Relaxed structures from a DFT study of an adlayer of CH on Mo(111)

They can include metastable forms and reference structures, such as a clean host or a free molecule. Learned potentials proposed many of the starting structures, and made any amorphous part.

A slab (C13H13Mo84), relaxed in rev-vdW-DF2 with the first 42 atoms held:
110
Lattice="11.7814 0 0 -5.8907 10.203 0 0 0 27.5" pbc="T T F"
Mo 9.257 0.486 6
Mo 1.683 1.943 6
Mo 5.891 3.401 6
Mo -1.683 4.859 6
Mo 2.525 6.316 6
Mo 6.732 7.774 6
Mo -0.841 9.231 6
Mo 6.732 0.972 6.909
Mo -0.841 2.429 6.909
Mo 3.366 3.887 6.909
Mo 7.574 5.344 6.909
Mo 0 6.802 6.909
Mo 4.208 8.26 6.909
Mo -3.366 9.717 6.909
Mo 0 0 7.818
Mo 4.208 1.458 7.818
Mo 8.415 2.915 7.818
Mo 0.842 4.373 7.818
Mo 5.049 5.83 7.818
Mo -2.525 7.288 7.818
Mo 1.683 8.745 7.818
Mo 9.257 0.486 8.727
Mo 1.683 1.943 8.727
Mo 5.891 3.401 8.727
Mo -1.683 4.859 8.727
Mo 2.525 6.316 8.727
Mo 6.732 7.774 8.727
Mo -0.841 9.231 8.727
Mo 6.732 0.972 9.636
Mo -0.841 2.429 9.636
Mo 3.366 3.887 9.636
Mo 7.574 5.344 9.636
Mo 0 6.802 9.636
Mo 4.208 8.26 9.636
Mo -3.366 9.717 9.636
Mo 0 0 10.545
Mo 4.208 1.458 10.545
Mo 8.415 2.915 10.545
Mo 0.842 4.373 10.545
Mo 5.049 5.83 10.545
Mo -2.525 7.288 10.545
Mo 1.683 8.745 10.545
Mo 9.286 0.462 11.38
Mo 5.865 3.413 11.428
Mo 1.668 1.962 11.476
Mo -1.663 4.9 11.484
Mo 2.521 6.308 11.491
Mo 6.735 7.774 11.494
Mo -0.847 9.215 11.452
Mo 6.747 0.954 12.245
Mo -0.848 2.479 12.395
Mo 3.314 3.866 12.422
Mo 7.578 5.374 12.362
Mo -0.013 6.81 12.413
Mo 4.229 8.202 12.407
Mo -3.37 9.719 12.424
Mo 8.457 2.912 13.162
Mo 4.21 1.446 13.267
Mo 0.82 4.438 13.335
Mo 1.728 8.732 13.275
Mo -5.865 10.189 13.27
Mo 5.024 5.784 13.352
Mo -2.52 7.332 13.379
Mo 9.312 0.466 13.996
Mo 5.875 3.341 14.061
Mo -0.762 9.309 14.211
Mo 1.445 2.022 14.279
Mo 2.502 6.311 14.345
Mo -1.732 4.918 14.474
Mo 6.668 7.701 14.479
Mo 6.969 1.056 14.852
Mo 7.604 5.116 14.941
Mo 4.166 8.26 15.071
Mo -3.26 9.978 15.123
Mo 3.39 3.647 15.193
Mo 0.112 7.109 15.246
Mo 9.972 2.456 15.526
Mo 11.723 0.082 15.768
Mo 0.625 4.318 15.803
Mo -2.73 7.446 15.898
C 2.704 1.746 16.046
Mo 5.072 5.546 15.964
Mo 4.729 1.299 16.085
C 0.151 2.265 16.112
Mo 1.746 9.101 16.066
C -1.596 9.338 16.232
C 3.751 10.142 16.164
C -1.05 5.831 16.298
C -4.528 8.818 16.322
C 8.839 3.915 16.351
C 2.765 5.43 16.356
C 7.025 6.458 16.374
Mo 6.926 2.988 16.538
C 3.376 6.77 16.487
C 4.903 3.456 16.84
C 6.764 0.898 16.938
H 2.373 1.853 17.107
H 0.498 1.975 17.141
C 0.736 7.774 17.069
H 9.239 0.128 17.194
H 9.117 4.344 17.336
H 2.234 5.126 17.3
H -1.202 9.183 17.255
H -1.276 5.581 17.354
H 6.831 6.644 17.45
H 3.137 7.264 17.448
H -4.699 8.665 17.404
H 4.395 3.506 17.834
H 7.083 0.649 17.971
H 0.567 7.347 18.073

A slab (C13H13Mo84), relaxed in rev-vdW-DF2 with the first 42 atoms held:
110
Lattice="11.7814 0 0 -5.8907 10.203 0 0 0 27.5" pbc="T T F"
Mo 9.257 0.486 6
Mo 1.683 1.943 6
Mo 5.891 3.401 6
Mo -1.683 4.859 6
Mo 2.525 6.316 6
Mo 6.732 7.774 6
Mo -0.841 9.231 6
Mo 6.732 0.972 6.909
Mo -0.841 2.429 6.909
Mo 3.366 3.887 6.909
Mo 7.574 5.344 6.909
Mo 0 6.802 6.909
Mo 4.208 8.26 6.909
Mo -3.366 9.717 6.909
Mo 0 0 7.818
Mo 4.208 1.458 7.818
Mo 8.415 2.915 7.818
Mo 0.842 4.373 7.818
Mo 5.049 5.83 7.818
Mo -2.525 7.288 7.818
Mo 1.683 8.745 7.818
Mo 9.257 0.486 8.727
Mo 1.683 1.943 8.727
Mo 5.891 3.401 8.727
Mo -1.683 4.859 8.727
Mo 2.525 6.316 8.727
Mo 6.732 7.774 8.727
Mo -0.841 9.231 8.727
Mo 6.732 0.972 9.636
Mo -0.841 2.429 9.636
Mo 3.366 3.887 9.636
Mo 7.574 5.344 9.636
Mo 0 6.802 9.636
Mo 4.208 8.26 9.636
Mo -3.366 9.717 9.636
Mo 0 0 10.545
Mo 4.208 1.458 10.545
Mo 8.415 2.915 10.545
Mo 0.842 4.373 10.545
Mo 5.049 5.83 10.545
Mo -2.525 7.288 10.545
Mo 1.683 8.745 10.545
Mo 9.274 0.476 11.399
Mo 5.854 3.416 11.445
Mo 1.684 1.952 11.479
Mo -1.679 4.89 11.464
Mo 2.513 6.308 11.501
Mo 6.736 7.776 11.48
Mo -0.841 9.213 11.464
Mo 6.752 0.959 12.305
Mo 7.538 5.381 12.318
Mo -0.861 2.434 12.39
Mo 3.324 3.865 12.448
Mo 0.003 6.813 12.412
Mo 4.218 8.215 12.371
Mo -3.346 9.725 12.425
Mo 8.351 2.99 13.182
Mo 4.249 1.447 13.29
Mo 1.725 8.751 13.325
Mo 5.91 10.152 13.297
Mo 0.796 4.404 13.352
Mo 4.997 5.814 13.36
Mo -2.521 7.322 13.353
Mo 9.34 0.376 14.03
Mo 5.824 3.403 14.131
Mo -1.756 4.922 14.234
Mo -0.725 9.276 14.245
Mo 1.476 1.949 14.275
Mo 6.723 7.752 14.264
Mo 2.527 6.264 14.361
Mo 7.053 1.262 14.948
Mo -1.295 2.438 15.007
Mo 7.518 5.261 15.008
Mo 3.34 3.588 15.218
Mo 4.22 8.129 15.188
Mo -3.207 9.911 15.153
C 8.406 3.226 15.341
Mo 0.12 7.024 15.269
Mo 0.636 4.309 15.849
Mo -5.872 10.17 15.833
Mo -2.569 7.298 15.864
C 2.766 1.659 15.997
Mo 4.816 1.256 16.103
Mo 1.799 9.192 16.087
C 3.772 10.037 16.138
C 0.313 2.195 16.233
C -1.112 5.623 16.227
Mo 5.086 5.57 16.237
C -4.432 8.578 16.191
H 9.115 3.036 16.297
C 2.527 5.183 16.261
C -1.521 9.348 16.267
C 4.828 3.422 16.741
Mo 6.859 3.238 16.797
C 6.874 1.053 17.039
C 7.091 5.363 17.045
C 4.591 7.312 16.99
C 0.963 7.673 16.99
H 2.504 1.75 17.078
H 9.604 0.211 17.187
H -1.425 5.25 17.227
H -4.635 8.126 17.184
H 0.678 1.974 17.259
H 2.631 5.658 17.253
H -1.235 8.988 17.275
H 4.518 3.386 17.831
H 7.074 0.596 18.03
H 7.402 5.916 17.952
H 1.106 7.155 17.955
H 4.469 7.648 18.035

A slab (C13H13Mo84), relaxed in rev-vdW-DF2 with the first 42 atoms held:
110
Lattice="11.7814 0 0 -5.8907 10.203 0 0 0 27.5" pbc="T T F"
Mo 9.257 0.486 6
Mo 1.683 1.943 6
Mo 5.891 3.401 6
Mo -1.683 4.859 6
Mo 2.525 6.316 6
Mo 6.732 7.774 6
Mo -0.841 9.231 6
Mo 6.732 0.972 6.909
Mo -0.841 2.429 6.909
Mo 3.366 3.887 6.909
Mo 7.574 5.344 6.909
Mo 0 6.802 6.909
Mo 4.208 8.26 6.909
Mo -3.366 9.717 6.909
Mo 0 0 7.818
Mo 4.208 1.458 7.818
Mo 8.415 2.915 7.818
Mo 0.842 4.373 7.818
Mo 5.049 5.83 7.818
Mo -2.525 7.288 7.818
Mo 1.683 8.745 7.818
Mo 9.257 0.486 8.727
Mo 1.683 1.943 8.727
Mo 5.891 3.401 8.727
Mo -1.683 4.859 8.727
Mo 2.525 6.316 8.727
Mo 6.732 7.774 8.727
Mo -0.841 9.231 8.727
Mo 6.732 0.972 9.636
Mo -0.841 2.429 9.636
Mo 3.366 3.887 9.636
Mo 7.574 5.344 9.636
Mo 0 6.802 9.636
Mo 4.208 8.26 9.636
Mo -3.366 9.717 9.636
Mo 0 0 10.545
Mo 4.208 1.458 10.545
Mo 8.415 2.915 10.545
Mo 0.842 4.373 10.545
Mo 5.049 5.83 10.545
Mo -2.525 7.288 10.545
Mo 1.683 8.745 10.545
Mo 9.267 0.467 11.39
Mo 1.689 1.962 11.425
Mo 5.88 3.416 11.452
Mo -1.692 4.889 11.463
Mo 2.538 6.313 11.491
Mo 6.722 7.761 11.499
Mo -0.85 9.205 11.451
Mo 6.73 0.955 12.252
Mo -0.869 2.451 12.302
Mo 3.363 3.893 12.421
Mo 7.553 5.348 12.399
Mo -0.003 6.794 12.377
Mo -3.383 9.709 12.397
Mo 4.25 8.209 12.46
Mo 8.422 2.883 13.228
Mo -0.002 0.016 13.272
Mo 4.217 1.417 13.258
Mo 0.812 4.444 13.331
Mo -2.548 7.287 13.344
Mo 1.722 8.709 13.266
Mo 5.024 5.779 13.389
Mo 9.269 0.445 14.041
Mo 1.584 2.012 14.074
Mo 5.927 3.3 14.221
Mo -1.758 4.906 14.246
Mo -0.832 9.235 14.176
Mo 2.561 6.388 14.389
Mo 6.733 7.698 14.395
Mo 6.841 0.858 14.86
Mo -0.934 2.509 14.97
Mo -3.365 9.9 15.084
Mo 3.354 3.589 15.17
Mo 7.564 4.971 15.223
Mo 0.027 7.032 15.181
Mo 4.744 8.93 15.541
Mo 4.863 5.793 15.878
Mo -2.72 7.354 15.883
Mo 4.644 1.324 16.03
C 2.552 1.68 16.023
Mo 8.418 2.539 16.047
Mo 0.632 4.529 15.962
C 10.019 0.762 16.09
Mo 1.792 8.757 16.052
C 5.144 3.521 16.244
C -1.276 5.713 16.166
C 3.483 7.484 16.194
C -5.038 9.086 16.214
C -1.755 9.257 16.238
Mo 0.422 0.971 16.298
C 2.65 5.162 16.266
C 6.963 6.572 16.297
C 6.895 0.754 16.811
C -0.155 2.958 17
H 9.489 0.84 17.084
H 2.114 1.849 17.071
C 8.04 4.109 17.066
C 0.6 7.622 17.064
H 5.61 3.439 17.244
H -1.547 5.429 17.203
H -1.191 9.345 17.19
H 2.455 5.437 17.331
H 3.093 7.386 17.25
H -4.913 8.718 17.257
H 6.767 6.859 17.351
H 6.923 0.73 17.911
H -0.808 3.008 17.897
H 8.148 4.644 18.023
H 0.329 7.242 18.063

A slab (C14H14Mo84), relaxed in rev-vdW-DF2 with the first 42 atoms held:
112
Lattice="11.7814 0 0 -5.8907 10.203 0 0 0 27.5" pbc="T T F"
Mo 9.257 0.486 6
Mo 1.683 1.943 6
Mo 5.891 3.401 6
Mo -1.683 4.859 6
Mo 2.525 6.316 6
Mo 6.732 7.774 6
Mo -0.841 9.231 6
Mo 6.732 0.972 6.909
Mo -0.841 2.429 6.909
Mo 3.366 3.887 6.909
Mo 7.574 5.344 6.909
Mo 0 6.802 6.909
Mo 4.208 8.26 6.909
Mo -3.366 9.717 6.909
Mo 0 0 7.818
Mo 4.208 1.458 7.818
Mo 8.415 2.915 7.818
Mo 0.842 4.373 7.818
Mo 5.049 5.83 7.818
Mo -2.525 7.288 7.818
Mo 1.683 8.745 7.818
Mo 9.257 0.486 8.727
Mo 1.683 1.943 8.727
Mo 5.891 3.401 8.727
Mo -1.683 4.859 8.727
Mo 2.525 6.316 8.727
Mo 6.732 7.774 8.727
Mo -0.841 9.231 8.727
Mo 6.732 0.972 9.636
Mo -0.841 2.429 9.636
Mo 3.366 3.887 9.636
Mo 7.574 5.344 9.636
Mo 0 6.802 9.636
Mo 4.208 8.26 9.636
Mo -3.366 9.717 9.636
Mo 0 0 10.545
Mo 4.208 1.458 10.545
Mo 8.415 2.915 10.545
Mo 0.842 4.373 10.545
Mo 5.049 5.83 10.545
Mo -2.525 7.288 10.545
Mo 1.683 8.745 10.545
Mo 9.265 0.466 11.396
Mo 1.682 1.971 11.427
Mo -0.852 9.216 11.447
Mo 5.886 3.411 11.451
Mo -1.693 4.884 11.464
Mo 2.539 6.319 11.486
Mo 6.725 7.755 11.493
Mo 6.737 0.955 12.263
Mo -0.876 2.457 12.316
Mo 3.362 3.891 12.412
Mo 7.563 5.339 12.399
Mo -0.008 6.796 12.374
Mo -3.392 9.708 12.398
Mo 4.248 8.207 12.452
Mo 8.446 2.872 13.247
Mo 11.775 0.008 13.253
Mo 4.218 1.418 13.258
Mo 0.815 4.454 13.323
Mo -2.552 7.302 13.333
Mo 1.713 8.71 13.27
Mo 5.034 5.772 13.37
Mo 9.31 0.449 14.067
Mo 1.541 2.017 14.081
Mo 5.937 3.296 14.22
Mo -0.853 9.25 14.181
Mo -1.755 4.884 14.257
Mo 2.588 6.411 14.371
Mo 6.738 7.685 14.381
Mo 6.846 0.861 14.873
Mo -0.878 2.503 15.039
Mo 3.338 3.61 15.13
Mo -3.397 9.946 15.085
Mo 7.574 4.944 15.234
Mo -0.002 7.019 15.168
Mo 4.794 8.938 15.561
Mo 0.683 4.627 15.941
Mo 4.856 5.778 15.86
Mo -2.766 7.41 15.872
Mo 4.597 1.344 16.001
C 2.462 1.731 16.022
Mo 1.792 8.735 16.015
C 10.09 0.762 16.117
Mo 8.453 2.504 16.108
C 5.118 3.52 16.228
C -1.359 5.759 16.161
C 3.505 7.502 16.151
C -4.959 9.02 16.239
C -1.762 9.303 16.232
C 2.681 5.176 16.281
C 6.935 6.516 16.3
Mo 0.449 0.897 16.696
C 6.91 0.794 16.816
C -0.395 3.178 16.931
C 0.62 7.571 17.042
H 9.503 0.797 17.081
H 2.162 1.951 17.107
C 8.008 4.084 17.079
H 5.577 3.45 17.231
H -1.613 5.497 17.206
H 3.114 7.446 17.214
H -4.807 8.591 17.243
H -1.228 9.295 17.204
H 2.507 5.456 17.347
H 6.716 6.792 17.352
H 6.873 0.685 17.911
H -0.985 3.244 17.858
H 8.126 4.602 18.045
H 0.375 7.202 18.053
C 0.377 0.996 18.482
H 0.46 1.176 19.562

A slab (C14H14Mo84), relaxed in rev-vdW-DF2 with the first 42 atoms held:
112
Lattice="11.7814 0 0 -5.8907 10.203 0 0 0 27.5" pbc="T T F"
Mo 9.257 0.486 6
Mo 1.683 1.943 6
Mo 5.891 3.401 6
Mo -1.683 4.859 6
Mo 2.525 6.316 6
Mo 6.732 7.774 6
Mo -0.841 9.231 6
Mo 6.732 0.972 6.909
Mo -0.841 2.429 6.909
Mo 3.366 3.887 6.909
Mo 7.574 5.344 6.909
Mo 0 6.802 6.909
Mo 4.208 8.26 6.909
Mo -3.366 9.717 6.909
Mo 0 0 7.818
Mo 4.208 1.458 7.818
Mo 8.415 2.915 7.818
Mo 0.842 4.373 7.818
Mo 5.049 5.83 7.818
Mo -2.525 7.288 7.818
Mo 1.683 8.745 7.818
Mo 9.257 0.486 8.727
Mo 1.683 1.943 8.727
Mo 5.891 3.401 8.727
Mo -1.683 4.859 8.727
Mo 2.525 6.316 8.727
Mo 6.732 7.774 8.727
Mo -0.841 9.231 8.727
Mo 6.732 0.972 9.636
Mo -0.841 2.429 9.636
Mo 3.366 3.887 9.636
Mo 7.574 5.344 9.636
Mo 0 6.802 9.636
Mo 4.208 8.26 9.636
Mo -3.366 9.717 9.636
Mo 0 0 10.545
Mo 4.208 1.458 10.545
Mo 8.415 2.915 10.545
Mo 0.842 4.373 10.545
Mo 5.049 5.83 10.545
Mo -2.525 7.288 10.545
Mo 1.683 8.745 10.545
Mo 5.896 3.377 11.444
Mo 2.492 6.308 11.425
Mo 6.742 7.795 11.405
Mo 9.247 0.473 11.491
Mo 1.702 1.943 11.475
Mo -1.671 4.869 11.452
Mo -0.845 9.233 11.509
Mo 3.365 3.851 12.328
Mo 7.569 5.382 12.287
Mo 4.185 8.236 12.338
Mo 6.762 0.931 12.449
Mo -0.853 2.405 12.417
Mo -0.019 6.801 12.384
Mo -3.336 9.732 12.385
Mo 4.993 5.864 13.218
Mo 0.039 0.019 13.25
Mo 8.427 2.949 13.255
Mo 0.841 4.329 13.311
Mo -2.566 7.314 13.341
Mo 1.665 8.689 13.33
Mo 4.259 1.446 13.382
Mo 5.921 3.438 14.077
Mo 2.539 6.256 14.127
Mo 6.627 7.867 14.092
Mo -1.762 4.913 14.191
Mo 9.398 0.194 14.332
Mo 1.702 1.901 14.299
Mo -0.82 9.247 14.459
Mo 7.287 5.487 14.924
Mo 3.481 3.954 15.019
Mo -1.041 2.421 15.099
Mo -0.05 6.7 15.111
Mo 7.104 1.204 15.172
Mo -3.329 9.753 15.153
Mo 0.881 4.294 15.841
Mo 4.558 7.248 15.752
Mo 1.711 8.558 15.859
C 9.05 1.526 16.047
Mo -2.829 7.232 15.97
Mo 4.511 1.645 16.138
Mo 8.367 3.534 16.097
C -4.75 8.361 16.149
C 0.69 2.087 16.169
C -1.328 4.247 16.196
C 1.824 6.346 16.195
C 3.776 9.12 16.155
C 0.113 10.028 16.222
Mo 5.77 10.098 16.297
C -0.973 7.696 16.606
Mo 5.536 4.419 16.664
C 6.488 2.538 16.828
C 3.028 0.491 16.855
C 7.851 5.446 16.948
C 3.621 3.42 16.982
H 9.108 1.215 17.115
H 3.283 9.362 17.149
H 1.126 2.26 17.173
H -1.2 4.681 17.211
H 2.148 6.134 17.234
H 7.113 7.883 17.152
H -0.216 10.022 17.286
C 5.022 6.27 17.366
H -0.781 8.142 17.595
H 6.782 2.115 17.82
H 2.611 0.459 17.875
H 3.11 3.527 17.954
H 7.741 5.724 18.01
C 11.574 0.027 18.071
H 5.138 6.7 18.381
H 11.472 0.187 19.155

A slab (C14H14Mo84), relaxed in rev-vdW-DF2 with the first 42 atoms held:
112
Lattice="11.7814 0 0 -5.8907 10.203 0 0 0 27.5" pbc="T T F"
Mo 9.257 0.486 6
Mo 1.683 1.943 6
Mo 5.891 3.401 6
Mo -1.683 4.859 6
Mo 2.525 6.316 6
Mo 6.732 7.774 6
Mo -0.841 9.231 6
Mo 6.732 0.972 6.909
Mo -0.841 2.429 6.909
Mo 3.366 3.887 6.909
Mo 7.574 5.344 6.909
Mo 0 6.802 6.909
Mo 4.208 8.26 6.909
Mo -3.366 9.717 6.909
Mo 0 0 7.818
Mo 4.208 1.458 7.818
Mo 8.415 2.915 7.818
Mo 0.842 4.373 7.818
Mo 5.049 5.83 7.818
Mo -2.525 7.288 7.818
Mo 1.683 8.745 7.818
Mo 9.257 0.486 8.727
Mo 1.683 1.943 8.727
Mo 5.891 3.401 8.727
Mo -1.683 4.859 8.727
Mo 2.525 6.316 8.727
Mo 6.732 7.774 8.727
Mo -0.841 9.231 8.727
Mo 6.732 0.972 9.636
Mo -0.841 2.429 9.636
Mo 3.366 3.887 9.636
Mo 7.574 5.344 9.636
Mo 0 6.802 9.636
Mo 4.208 8.26 9.636
Mo -3.366 9.717 9.636
Mo 0 0 10.545
Mo 4.208 1.458 10.545
Mo 8.415 2.915 10.545
Mo 0.842 4.373 10.545
Mo 5.049 5.83 10.545
Mo -2.525 7.288 10.545
Mo 1.683 8.745 10.545
Mo 9.27 0.473 11.396
Mo 1.684 1.967 11.431
Mo -0.848 9.217 11.449
Mo 5.871 3.41 11.464
Mo -1.689 4.889 11.456
Mo 2.53 6.309 11.492
Mo 6.724 7.763 11.483
Mo 6.724 0.96 12.258
Mo -0.873 2.454 12.321
Mo 3.358 3.9 12.435
Mo 7.567 5.312 12.386
Mo 0.011 6.792 12.385
Mo 4.229 8.223 12.437
Mo -3.37 9.716 12.378
Mo 4.193 1.415 13.295
Mo 8.424 2.911 13.251
Mo 0.809 4.443 13.323
Mo -2.522 7.289 13.329
Mo 1.715 8.724 13.285
Mo 0.04 0.055 13.35
Mo 5.011 5.77 13.389
Mo 9.224 0.506 14.027
Mo 1.551 2.038 14.099
Mo 6.759 7.581 14.222
Mo -0.836 9.24 14.182
Mo 5.932 3.316 14.256
Mo -1.749 4.849 14.258
Mo 2.58 6.42 14.465
Mo 6.786 0.883 14.872
Mo -0.918 2.48 15.043
Mo 4.397 8.674 15.113
Mo -3.431 9.907 15.079
Mo 3.32 3.615 15.172
Mo 0.022 7.003 15.158
Mo 7.582 4.995 15.301
C 6.397 9.287 15.354
Mo 4.865 5.776 15.903
Mo -2.648 7.35 15.87
Mo 4.565 1.345 16.018
C 2.429 1.676 16.044
Mo 0.668 4.525 15.955
C 10.009 0.709 16.065
Mo 8.412 2.454 16.127
Mo 1.701 8.81 16.116
C -1.285 5.666 16.159
C 7.006 6.739 16.224
C -1.825 9.284 16.245
C 5.099 3.503 16.259
C 2.665 5.176 16.331
C 3.41 7.483 16.396
H 5.985 9.058 16.472
Mo 0.384 0.781 16.697
C 6.883 0.733 16.842
H 9.456 0.664 17.04
C -0.255 3.001 16.958
H 2.076 1.841 17.129
C 8.021 4.101 17.065
C 0.565 7.577 17.064
H -1.516 5.407 17.212
H 6.812 7.24 17.2
H -1.289 9.367 17.214
H 5.553 3.497 17.267
H 2.465 5.405 17.403
H 3.169 7.312 17.464
H 6.784 0.798 17.937
H -0.765 3.056 17.937
H 0.29 7.146 18.04
H 8.223 4.495 18.077
C 0.41 0.329 18.425
H -5.34 10.174 19.453

A slab (C14H14Mo84), relaxed in rev-vdW-DF2 with the first 42 atoms held:
112
Lattice="11.7814 0 0 -5.8907 10.203 0 0 0 27.5" pbc="T T F"
Mo 9.257 0.486 6
Mo 1.683 1.943 6
Mo 5.891 3.401 6
Mo -1.683 4.859 6
Mo 2.525 6.316 6
Mo 6.732 7.774 6
Mo -0.841 9.231 6
Mo 6.732 0.972 6.909
Mo -0.841 2.429 6.909
Mo 3.366 3.887 6.909
Mo 7.574 5.344 6.909
Mo 0 6.802 6.909
Mo 4.208 8.26 6.909
Mo -3.366 9.717 6.909
Mo 0 0 7.818
Mo 4.208 1.458 7.818
Mo 8.415 2.915 7.818
Mo 0.842 4.373 7.818
Mo 5.049 5.83 7.818
Mo -2.525 7.288 7.818
Mo 1.683 8.745 7.818
Mo 9.257 0.486 8.727
Mo 1.683 1.943 8.727
Mo 5.891 3.401 8.727
Mo -1.683 4.859 8.727
Mo 2.525 6.316 8.727
Mo 6.732 7.774 8.727
Mo -0.841 9.231 8.727
Mo 6.732 0.972 9.636
Mo -0.841 2.429 9.636
Mo 3.366 3.887 9.636
Mo 7.574 5.344 9.636
Mo 0 6.802 9.636
Mo 4.208 8.26 9.636
Mo -3.366 9.717 9.636
Mo 0 0 10.545
Mo 4.208 1.458 10.545
Mo 8.415 2.915 10.545
Mo 0.842 4.373 10.545
Mo 5.049 5.83 10.545
Mo -2.525 7.288 10.545
Mo 1.683 8.745 10.545
Mo 6.708 7.767 11.422
Mo -0.829 9.255 11.41
Mo 9.259 0.492 11.484
Mo 1.688 1.933 11.495
Mo 5.895 3.408 11.488
Mo -1.692 4.836 11.455
Mo 2.53 6.317 11.466
Mo 7.551 5.337 12.319
Mo 0.003 6.816 12.3
Mo 6.772 0.989 12.375
Mo -0.822 2.393 12.439
Mo 3.325 3.851 12.436
Mo 4.194 8.259 12.393
Mo -3.352 9.715 12.353
Mo -2.555 7.307 13.23
Mo 4.251 1.46 13.297
Mo 0.771 4.39 13.271
Mo 5.022 5.817 13.314
Mo 1.692 8.761 13.318
Mo 5.889 10.184 13.275
Mo 8.436 2.934 13.364
Mo -1.714 4.864 14.094
Mo 6.764 7.823 14.124
Mo -0.819 9.278 14.088
Mo 2.45 6.26 14.242
Mo 9.273 0.494 14.318
Mo 5.897 3.436 14.266
Mo 1.762 1.645 14.381
Mo 7.594 5.493 15.005
Mo -0.217 6.96 14.96
Mo -0.638 2.424 15.124
Mo 3.032 3.835 15.094
Mo 4.266 8.247 15.066
Mo 6.835 1.04 15.181
Mo -2.904 8.717 15.661
Mo 4.321 1.364 15.84
Mo 5 5.77 15.83
Mo 1.599 8.584 15.862
C 2.419 0.45 16.14
C 1.351 2.945 16.106
Mo 0.464 4.801 16.122
Mo 8.486 3.286 16.206
C 4.772 3.619 16.188
C 3.048 6.922 16.215
C 6.081 7.695 16.166
C -0.303 9.775 16.178
C 10.203 1.021 16.435
Mo -5.577 9.925 16.37
C 3.854 9.869 16.403
C -1.35 3.915 16.695
Mo -2.12 6.066 16.67
C 7.253 1.88 16.934
C 7.69 4.985 17.014
C 0.094 6.629 17.011
H 2.691 0.943 17.135
H 1.445 2.583 17.155
H 5.234 3.492 17.19
H 6.391 7.452 17.197
H -0.488 9.375 17.197
H 2.914 6.573 17.259
H 3.25 9.6 17.307
H 9.856 1.539 17.352
C -2.707 7.806 17.41
H -1.174 3.501 17.729
H 7.091 1.599 17.991
H 7.18 5.183 17.973
H 0.305 7.09 17.991
C -5.364 10.047 18.133
H -2.925 8.204 18.419
H -5.245 10.098 19.226

A slab (C16H16Mo84), relaxed in rev-vdW-DF2 with the first 42 atoms held:
116
Lattice="11.7814 0 0 -5.8907 10.203 0 0 0 27.5" pbc="T T F"
Mo 9.257 0.486 6
Mo 1.683 1.943 6
Mo 5.891 3.401 6
Mo -1.683 4.859 6
Mo 2.525 6.316 6
Mo 6.732 7.774 6
Mo -0.841 9.231 6
Mo 6.732 0.972 6.909
Mo -0.841 2.429 6.909
Mo 3.366 3.887 6.909
Mo 7.574 5.344 6.909
Mo 0 6.802 6.909
Mo 4.208 8.26 6.909
Mo -3.366 9.717 6.909
Mo 0 0 7.818
Mo 4.208 1.458 7.818
Mo 8.415 2.915 7.818
Mo 0.842 4.373 7.818
Mo 5.049 5.83 7.818
Mo -2.525 7.288 7.818
Mo 1.683 8.745 7.818
Mo 9.257 0.486 8.727
Mo 1.683 1.943 8.727
Mo 5.891 3.401 8.727
Mo -1.683 4.859 8.727
Mo 2.525 6.316 8.727
Mo 6.732 7.774 8.727
Mo -0.841 9.231 8.727
Mo 6.732 0.972 9.636
Mo -0.841 2.429 9.636
Mo 3.366 3.887 9.636
Mo 7.574 5.344 9.636
Mo 0 6.802 9.636
Mo 4.208 8.26 9.636
Mo -3.366 9.717 9.636
Mo 0 0 10.545
Mo 4.208 1.458 10.545
Mo 8.415 2.915 10.545
Mo 0.842 4.373 10.545
Mo 5.049 5.83 10.545
Mo -2.525 7.288 10.545
Mo 1.683 8.745 10.545
Mo 9.268 0.469 11.425
Mo 1.668 1.97 11.444
Mo 5.882 3.416 11.44
Mo -1.671 4.856 11.45
Mo -0.832 9.227 11.407
Mo 2.521 6.313 11.524
Mo 6.702 7.782 11.463
Mo 6.736 0.992 12.304
Mo -0.858 2.434 12.346
Mo 7.582 5.311 12.338
Mo 3.339 3.92 12.443
Mo 0.02 6.801 12.385
Mo 4.207 8.243 12.438
Mo -3.377 9.711 12.373
Mo 4.185 1.457 13.229
Mo -2.558 7.256 13.248
Mo 8.416 2.889 13.257
Mo 5.016 5.808 13.334
Mo 1.676 8.737 13.334
Mo 0.065 0.041 13.378
Mo 0.823 4.424 13.361
Mo -0.829 9.324 14.047
Mo 9.197 0.485 14.077
Mo 1.668 1.991 14.147
Mo 5.872 3.373 14.183
Mo -1.744 4.849 14.242
Mo 6.801 7.586 14.178
Mo 2.546 6.324 14.641
Mo 6.698 1.027 15.022
Mo -0.868 2.477 15.044
Mo 7.526 5.062 15.13
Mo -0.269 7.033 15.055
Mo 4.371 8.649 15.121
Mo -3.351 9.694 15.085
C 6.395 9.258 15.324
Mo 3.578 3.164 15.495
Mo 4.916 5.88 15.79
Mo 8.511 2.589 16.007
Mo 0.766 4.627 15.966
C -1.593 8.697 15.999
Mo 1.679 8.779 15.985
C 10.022 0.789 16.079
C 2.529 1.378 16.11
C 5.423 2.493 16.149
C -1.272 5.551 16.207
C 6.821 6.732 16.173
C 2.953 4.881 16.277
H 5.943 8.976 16.418
C 1.166 6.766 16.458
Mo -2.766 6.982 16.524
C 3.442 7.524 16.48
Mo 0.413 0.687 16.69
Mo 4.505 0.653 16.696
C 7.046 0.32 16.919
C 0.07 2.896 16.86
C 7.839 4.201 16.945
H 5.848 2.992 17.037
H -1.15 8.952 17.047
H 9.492 0.682 17.053
H 2 1.694 17.112
H -1.107 5.043 17.185
H 6.799 7.237 17.169
H 2.909 5.022 17.383
H 1.346 6.564 17.533
H 3.327 7.266 17.546
H -0.352 3.032 17.876
H 7.195 0.671 17.954
H 7.676 4.522 17.987
C -2.678 7.17 18.29
C 0.39 0.154 18.394
C 4.388 0.749 18.473
H -2.627 7.289 19.381
H -5.381 9.927 19.397
H 4.257 0.674 19.561
